Relaxed structures: Sb(0001) on N-ended TaN(10−12) (tungsten carbide structure)

The metal film is strained to fit the substrate, and the learned potential PET-MAD placed it. DFT then relaxed the substrate's upper half and the film's two nearest planes, with the rest of the film rigid.

The strained film alone (36 Sb atoms), relaxed in r2SCAN+rVV10:
36
Lattice="-3.9441 7.8549 0 -11.7437 -2.6183 0 0 0 30.3634" pbc="T T F"
Sb -1.318 0.016 15.805
Sb -5.875 0.475 15.78
Sb -10.452 0.909 15.785
Sb -3.305 3.976 15.812
Sb -7.853 4.401 15.777
Sb -12.421 4.838 15.788
Sb -8.066 1.895 17.248
Sb -10.666 -1.595 17.262
Sb -3.499 1.458 17.265
Sb -12.638 2.331 17.262
Sb -5.499 5.379 17.296
Sb -10.032 5.824 17.252
Sb -8.23 -0.677 19.493
Sb -12.802 -0.241 19.493
Sb -5.63 2.814 19.493
Sb -10.202 3.25 19.493
Sb -14.774 3.687 19.493
Sb -7.602 6.741 19.493
Sb -1.268 -0.095 21.003
Sb -5.84 0.341 21.003
Sb -10.411 0.777 21.003
Sb -3.24 3.832 21.003
Sb -7.812 4.268 21.003
Sb -12.383 4.705 21.003
Sb -10.621 -1.696 23.274
Sb -3.449 1.359 23.274
Sb -8.021 1.796 23.274
Sb -12.593 2.232 23.274
Sb -5.421 5.287 23.274
Sb -9.993 5.723 23.274
Sb -8.23 -0.677 24.784
Sb -12.802 -0.241 24.784
Sb -5.63 2.814 24.784
Sb -10.202 3.25 24.784
Sb -14.774 3.687 24.784
Sb -7.602 6.741 24.784

The substrate's slab alone (42 N and 42 Ta atoms), relaxed in r2SCAN+rVV10:
84
Lattice="-3.9441 7.8549 0 -11.7437 -2.6183 0 0 0 30.3634" pbc="T T F"
Ta -11.637 -2.566 5.5
Ta -12.951 0.052 5.5
Ta -6.422 0.052 5.5
Ta -14.266 2.67 5.5
Ta -7.737 2.67 5.5
Ta -9.052 5.289 5.5
N -10.989 -0.6 6.297
N -4.459 -0.6 6.297
N -12.303 2.019 6.297
N -5.774 2.019 6.297
N -13.618 4.637 6.297
N -7.089 4.637 6.297
Ta -9.02 0.389 6.587
Ta -2.491 0.389 6.587
Ta -10.335 3.007 6.587
Ta -3.806 3.007 6.587
Ta -11.649 5.625 6.587
Ta -5.12 5.625 6.587
N -7.06 -0.267 7.479
N -8.375 2.351 7.479
N -1.846 2.351 7.479
N -9.689 4.969 7.479
N -3.16 4.969 7.479
N -4.475 7.588 7.479
Ta -10.331 -1.909 7.897
Ta -11.645 0.71 7.897
Ta -5.116 0.71 7.897
Ta -12.96 3.328 7.897
Ta -6.431 3.328 7.897
Ta -7.745 5.946 7.897
N -9.696 0.049 8.696
N -3.167 0.049 8.696
N -11.011 2.667 8.696
N -4.482 2.667 8.696
N -12.325 5.286 8.696
N -5.796 5.286 8.696
Ta -7.755 1.024 9.161
Ta -1.226 1.024 9.161
Ta -9.07 3.642 9.161
Ta -2.541 3.642 9.161
Ta -10.385 6.26 9.161
Ta -3.855 6.26 9.161
N -11.03 -2.259 10.014
N -12.344 0.359 10.014
N -5.815 0.359 10.014
N -13.659 2.977 10.014
N -7.13 2.977 10.014
N -8.445 5.595 10.014
Ta -9.086 -1.283 10.377
Ta -10.401 1.335 10.377
Ta -3.872 1.335 10.377
Ta -11.716 3.953 10.377
Ta -5.187 3.953 10.377
Ta -6.501 6.571 10.377
N -8.461 0.67 11.141
N -1.932 0.669 11.141
N -9.776 3.288 11.141
N -3.247 3.288 11.141
N -11.091 5.906 11.141
N -4.562 5.906 11.141
Ta -11.677 -0.945 11.768
Ta -5.148 -0.945 11.768
Ta -12.992 1.673 11.768
Ta -6.463 1.673 11.768
Ta -14.306 4.292 11.768
Ta -7.777 4.292 11.768
N -9.754 -1.616 12.373
N -11.068 1.002 12.373
N -4.539 1.002 12.373
N -12.383 3.621 12.373
N -5.854 3.621 12.373
N -7.169 6.239 12.373
Ta -7.885 -0.677 12.882
Ta -9.199 1.942 12.882
Ta -2.67 1.942 12.882
Ta -10.514 4.56 12.882
Ta -3.985 4.56 12.882
Ta -5.299 7.178 12.882
N -7.67 1.071 13.641
N -1.141 1.071 13.641
N -8.984 3.689 13.641
N -2.455 3.689 13.641
N -10.299 6.307 13.641
N -3.77 6.307 13.641

The strained film alone (36 Sb atoms), relaxed in r2SCAN+rVV10:
36
Lattice="-3.9441 7.8549 0 -11.7437 -2.6183 0 0 0 30.3634" pbc="T T F"
Sb -2.033 0.385 15.78
Sb -6.604 0.821 15.78
Sb -11.176 1.258 15.78
Sb -4.005 4.313 15.78
Sb -8.576 4.749 15.78
Sb -13.148 5.185 15.78
Sb -11.388 -1.25 17.247
Sb -4.216 1.805 17.247
Sb -8.788 2.241 17.247
Sb -13.36 2.677 17.247
Sb -6.188 5.732 17.247
Sb -10.76 6.169 17.247
Sb -4.404 -0.772 19.49
Sb -8.976 -0.335 19.49
Sb -1.804 2.719 19.49
Sb -6.376 3.156 19.49
Sb -10.948 3.592 19.49
Sb -3.776 6.647 19.49
Sb -2.013 0.247 21.001
Sb -6.585 0.683 21.001
Sb -11.157 1.119 21.001
Sb -3.985 4.174 21.001
Sb -8.557 4.61 21.001
Sb -13.129 5.047 21.001
Sb -11.366 -1.353 23.272
Sb -4.195 1.701 23.272
Sb -8.767 2.138 23.272
Sb -13.338 2.574 23.272
Sb -6.167 5.629 23.272
Sb -10.739 6.065 23.272
Sb -4.404 -0.772 24.782
Sb -8.976 -0.335 24.782
Sb -1.804 2.719 24.782
Sb -6.376 3.156 24.782
Sb -10.948 3.592 24.782
Sb -3.776 6.647 24.782
